Relaxed structures: P6/mmm ThNi2(10-11) on P3121 GeO2(10-10)

4 cells of ThNi2(10-11) on 3 of GeO2(10-10), with [11-2-3] along [0001]; the film is strained by +2.5% and −2.7% in the plane and +0.7% along its normal. The learned potential PET-MAD placed the film on the substrate, for up to three pairs of terminations. DFT then relaxed up to 6 Å on each side of the interface, with the rest of the substrate held and the rest of the film rigid, and the same atoms of each slab alone.

The interface (45 Ge, 40 Ni, 90 O and 20 Th atoms), relaxed in r2SCAN+rVV10:
195
Lattice="0 5.6507 0 -14.7825 0 0 0 0 44.8" pbc="T T F"
O -11.332 0.461 6.692
O -6.404 0.461 6.692
O -1.477 0.461 6.692
O -10.786 3.271 6.654
O -5.859 3.271 6.654
O -0.931 3.271 6.654
Ge -10.633 1.807 7.589
Ge -5.705 1.807 7.589
Ge -0.778 1.807 7.589
Ge -11.415 4.598 7.587
Ge -6.487 4.598 7.587
Ge -1.56 4.598 7.587
O -13.909 1.37 7.94
O -8.982 1.37 7.94
O -4.054 1.37 7.94
O -13.06 4.316 8.07
O -8.132 4.316 8.07
O -3.205 4.316 8.07
Ge -13.865 5.572 8.955
Ge -8.937 5.572 8.955
Ge -4.01 5.572 8.955
O -11.32 2.228 9.133
O -6.392 2.228 9.133
O -1.465 2.228 9.133
O -10.558 4.963 9.115
O -5.631 4.963 9.115
O -0.703 4.963 9.115
O -13.168 0.395 10.463
O -8.24 0.395 10.463
O -3.313 0.395 10.463
Ge -12.126 1.8 10.611
Ge -7.198 1.8 10.611
Ge -2.271 1.8 10.611
O -13.073 3.216 10.96
O -8.146 3.216 10.96
O -3.218 3.216 10.96
O -11.023 1.395 11.914
O -6.095 1.395 11.914
O -1.168 1.395 11.914
O -10.414 4.255 12.266
O -5.486 4.255 12.266
O -0.559 4.255 12.266
Ge -13.682 3.767 12.5
Ge -8.755 3.767 12.5
Ge -3.827 3.767 12.5
Ge -11.219 0 12.957
Ge -6.291 0 12.957
Ge -1.364 0 12.957
O -12.877 5.162 13.191
O -7.95 5.162 13.191
O -3.022 5.162 13.191
O -13.487 2.372 13.543
O -8.559 2.372 13.543
O -3.632 2.372 13.543
O -10.592 0.488 14.511
O -5.665 0.488 14.511
O -0.737 0.488 14.511
Ge -14.519 1.884 14.862
Ge -9.591 1.884 14.862
Ge -4.664 1.884 14.862
O -10.592 3.279 15.214
O -5.665 3.279 15.214
O -0.737 3.279 15.214
O -13.487 1.395 16.182
O -8.559 1.395 16.182
O -3.632 1.395 16.182
O -12.877 4.255 16.534
O -7.95 4.255 16.534
O -3.022 4.255 16.534
Ge -11.219 3.767 16.768
Ge -6.291 3.767 16.768
Ge -1.364 3.767 16.768
Ge -13.682 0 17.224
Ge -8.755 0 17.224
Ge -3.827 0 17.224
O -10.414 5.162 17.459
O -5.486 5.162 17.459
O -0.559 5.162 17.459
O -11.023 2.372 17.81
O -6.095 2.372 17.81
O -1.168 2.372 17.81
O -13.056 0.488 18.778
O -8.129 0.488 18.778
O -3.201 0.488 18.778
Ge -12.055 1.884 19.13
Ge -7.128 1.884 19.13
Ge -2.2 1.884 19.13
O -13.056 3.279 19.482
O -8.129 3.279 19.482
O -3.201 3.279 19.482
O -11.023 1.395 20.449
O -6.095 1.395 20.449
O -1.168 1.395 20.449
O -10.414 4.255 20.801
O -5.486 4.255 20.801
O -0.559 4.255 20.801
Ge -13.682 3.767 21.035
Ge -8.755 3.767 21.035
Ge -3.827 3.767 21.035
Ge -11.209 0.003 21.474
Ge -1.349 0.005 21.505
Ge -6.306 5.633 21.462
O -12.86 5.165 21.716
O -7.965 5.166 21.714
O -3.018 5.184 21.656
O -8.618 2.349 22.027
O -13.516 2.428 22.159
O -3.764 2.465 22.209
O -10.527 0.478 23.016
O -5.693 0.454 23.017
O -0.709 0.525 23.036
Ge -9.533 1.88 23.429
Ge -5 2.016 23.358
Ge -14.598 1.971 23.468
O -6.265 3.239 23.487
O -0.897 3.337 23.704
O -10.673 3.171 23.864
O -8.354 1.712 24.704
O -2.863 5.042 24.651
O -13.806 1.597 24.961
O -4.371 1.808 24.979
Ge -6.709 3.815 25.077
Ge -1.531 4.045 25.166
Ge -10.84 4.304 25.201
O -8.251 4.624 25.239
O -12.599 4.166 25.425
O -10.418 0.322 25.551
O -5.311 4.738 25.63
Ge -3.898 0.246 25.851
Ge -8.535 0.61 26.15
O -0.439 5.057 26.121
O -2.06 2.785 26.296
Th -12.141 1.729 26.366
O -6.655 2.81 26.566
O -10.378 3.36 26.664
Ge -13.615 4.452 27.068
Th -4.388 3.055 27.32
Th -0.984 1.238 27.656
Ni -6.932 1.15 27.774
Ni -3.651 0.388 28.067
Th -8.452 3.538 28.095
Ni -9.328 0.674 28.358
Ni -11.339 4.184 28.415
Ni -13.495 2.733 28.547
Ni -12.953 0.307 28.566
Ni -2.157 4.268 28.831
Ni -5.829 5.049 28.833
Ni -5.13 1.596 29.633
Ni -2.809 2.125 29.747
Ni -10.149 5.119 30.177
Ni -6.5 3.333 30.252
Ni -14.079 1.142 30.361
Th -11.328 2.091 30.467
Th -7.624 0.612 30.62
Th -0.256 3.718 30.558
Th -3.971 4.753 30.681
Ni -12.428 4.851 30.716
Ni -1.484 0.677 30.906
Ni -8.71 3.505 31.035
Ni -5.623 0.54 32.654
Ni -9.319 1.953 32.654
Ni -13.014 3.366 32.654
Ni -1.927 4.778 32.654
Th -14.09 0.496 33.099
Th -3.003 1.909 33.099
Th -6.699 3.322 33.099
Th -10.394 4.734 33.099
Ni -7.772 0.453 33.546
Ni -11.468 1.866 33.546
Ni -0.381 3.278 33.546
Ni -4.077 4.691 33.546
Ni -12.041 0.309 35.205
Ni -0.955 1.722 35.205
Ni -4.65 3.135 35.205
Ni -8.346 4.547 35.205
Th -5.708 0.295 35.593
Th -9.404 1.708 35.593
Th -13.099 3.12 35.593
Th -2.013 4.533 35.593
Ni -14.17 0.278 36.232
Ni -3.083 1.691 36.232
Ni -6.779 3.103 36.232
Ni -10.474 4.516 36.232
Ni -7.378 1.387 37.784
Ni -11.073 2.8 37.784
Ni -14.769 4.212 37.784
Ni -3.682 5.625 37.784
Ni -9.65 0.982 38.23
Th -1.115 1.264 38.178
Ni -13.346 2.395 38.23
Th -4.81 2.676 38.178
Ni -2.259 3.808 38.23
Th -8.506 4.089 38.178
Ni -5.954 5.22 38.23
Th -12.201 5.502 38.178

The strained slab of P6/mmm ThNi2(10-11) alone (40 Ni and 20 Th atoms), relaxed in r2SCAN+rVV10:
60
Lattice="0 5.6507 0 -14.7825 0 0 0 0 24" pbc="T T F"
Ni -3.767 0.183 6.846
Ni -7.462 1.596 6.846
Ni -11.158 3.009 6.846
Ni -0.071 4.422 6.846
Th -1.24 1.279 6.89
Th -4.936 2.692 6.89
Th -8.631 4.105 6.89
Th -12.327 5.517 6.89
Ni -9.745 1.149 7.278
Ni -13.441 2.562 7.278
Ni -2.354 3.975 7.278
Ni -6.05 5.387 7.278
Ni -14.06 0.833 8.846
Ni -2.973 2.245 8.846
Ni -6.668 3.658 8.846
Ni -10.364 5.071 8.846
Th -7.703 0.868 9.446
Th -11.399 2.281 9.446
Th -0.312 3.694 9.446
Th -4.008 5.106 9.446
Ni -1.389 0.846 9.902
Ni -5.085 2.259 9.902
Ni -8.78 3.672 9.902
Ni -12.476 5.084 9.902
Ni -5.646 0.671 11.563
Ni -9.341 2.084 11.563
Ni -13.037 3.496 11.563
Ni -1.95 4.909 11.563
Th -14.113 0.627 12.008
Th -3.026 2.039 12.008
Th -6.721 3.452 12.008
Th -10.417 4.865 12.008
Ni -7.795 0.583 12.455
Ni -11.49 1.996 12.455
Ni -0.404 3.409 12.455
Ni -4.099 4.821 12.455
Ni -12.064 0.44 14.115
Ni -0.977 1.853 14.115
Ni -4.673 3.265 14.115
Ni -8.368 4.678 14.115
Th -5.731 0.426 14.502
Th -9.426 1.838 14.502
Th -13.122 3.251 14.502
Th -2.035 4.664 14.502
Ni -14.193 0.408 15.142
Ni -3.106 1.821 15.142
Ni -6.801 3.234 15.142
Ni -10.497 4.646 15.142
Ni -3.705 0.105 16.694
Ni -7.401 1.518 16.694
Ni -11.096 2.93 16.694
Ni -0.009 4.343 16.694
Ni -9.673 1.113 17.139
Th -1.137 1.394 17.088
Ni -13.368 2.525 17.139
Th -4.833 2.807 17.088
Ni -2.281 3.938 17.139
Th -8.529 4.219 17.088
Ni -5.977 5.351 17.139
Th -12.224 5.632 17.088
